Relaxed crystal structures

Sr2ZnWO6 (C2/m), relaxed in HSE06:
{"group": "C2/m", "cell": {"a": 9.702, "b": 5.602, "c": 5.646, "beta": 125.44}, "sites": [["Sr", "4i", 0.2502, 0, 0.746], ["Zn", "2a", 0, 0, 0], ["W", "2d", 0, 0.5, 0.5], ["O", "4i", 0.2625, 0, 0.2024], ["O", "8j", 0.0317, 0.2604, 0.295]]}

La2ZnTiO6 (C2/m), relaxed in HSE06:
{"group": "C2/m", "cell": {"a": 9.67, "b": 5.537, "c": 5.601, "beta": 125.12}, "sites": [["La", "4i", 0.2506, 0, 0.739], ["Zn", "2a", 0, 0, 0], ["Ti", "2d", 0, 0.5, 0.5], ["O", "4i", 0.2619, 0, 0.1704], ["O", "8j", 0.051, 0.2565, 0.3112]]}

ZnTi(BO3)2 (R-3), relaxed in HSE06:
{"group": "R-3", "cell": {"a": 4.653, "c": 14.624}, "sites": [["B", "6c", 0, 0, 0.2458], ["Zn", "3a", 0, 0, 0], ["Ti", "3b", 0, 0, 0.5], ["O", "18f", 0.284, 0.9788, 0.2458]]}

ZnHf(BO3)2 (R-3), relaxed in HSE06:
{"group": "R-3", "cell": {"a": 4.756, "c": 15.168}, "sites": [["B", "6c", 0, 0, 0.2507], ["Zn", "3a", 0, 0, 0], ["Hf", "3b", 0, 0, 0.5], ["O", "18f", 0.2852, 0.9929, 0.2492]]}

ZnZr(BO3)2 (R-3), relaxed in HSE06:
{"group": "R-3", "cell": {"a": 4.761, "c": 15.223}, "sites": [["B", "6c", 0, 0, 0.2512], ["Zn", "3a", 0, 0, 0], ["Zr", "3b", 0, 0, 0.5], ["O", "18f", 0.2855, 0.9938, 0.2496]]}

ZnZr(BO3)2 (R-3), relaxed in r2SCAN:
{"group": "R-3", "cell": {"a": 4.763, "c": 15.152}, "sites": [["B", "6c", 0, 0, 0.2519], ["Zn", "3a", 0, 0, 0], ["Zr", "3b", 0, 0, 0.5], ["O", "18f", 0.287, 0.9957, 0.2501]]}

Ca2ZnWO6 (R3), relaxed in HSE06:
{"group": "R3", "cell": {"a": 5.505, "c": 13.693}, "sites": [["Ca", "3a", 0, 0, 0.277], ["Ca", "3a", 0, 0, 0.7767], ["Zn", "3a", 0, 0, 0.0136], ["W", "3a", 0, 0, 0.5047], ["O", "9b", 0.5765, 0.9881, 0.2423], ["O", "9b", 0.4261, 0.0285, 0.7489]]}

La2ZnTiO6 (R-3), relaxed in HSE06:
{"group": "R-3", "cell": {"a": 5.617, "c": 13.436}, "sites": [["La", "6c", 0, 0, 0.2502], ["Zn", "3a", 0, 0, 0], ["Ti", "3b", 0, 0, 0.5], ["O", "18f", 0.5692, 0.9849, 0.2483]]}

Ac2ZnZrO6 (R-3), relaxed in HSE06:
{"group": "R-3", "cell": {"a": 5.85, "c": 13.996}, "sites": [["Ac", "6c", 0, 0, 0.2482], ["Zn", "3a", 0, 0, 0], ["Zr", "3b", 0, 0, 0.5], ["O", "18f", 0.573, 0.996, 0.2493]]}

Ac2ZnZrO6 (C2/m), relaxed in HSE06:
{"group": "C2/m", "cell": {"a": 10.145, "b": 5.758, "c": 5.834, "beta": 125.53}, "sites": [["Ac", "4i", 0.2521, 0, 0.7399], ["Zn", "2a", 0, 0, 0], ["Zr", "2d", 0, 0.5, 0.5], ["O", "4i", 0.2555, 0, 0.1658], ["O", "8j", 0.0507, 0.2516, 0.3029]]}
